Relaxed crystal structures

MgGe2O5 (Cmcm), relaxed in r2SCAN:
{"group": "Cmcm", "cell": {"a": 3.602, "b": 9.675, "c": 9.706}, "sites": [["Mg", "4c", 0, 0.1944, 0.25], ["Ge", "8f", 0, 0.1296, 0.5639], ["O", "4c", 0, 0.793, 0.25], ["O", "8f", 0, 0.05, 0.1117], ["O", "8f", 0, 0.3128, 0.055]]}
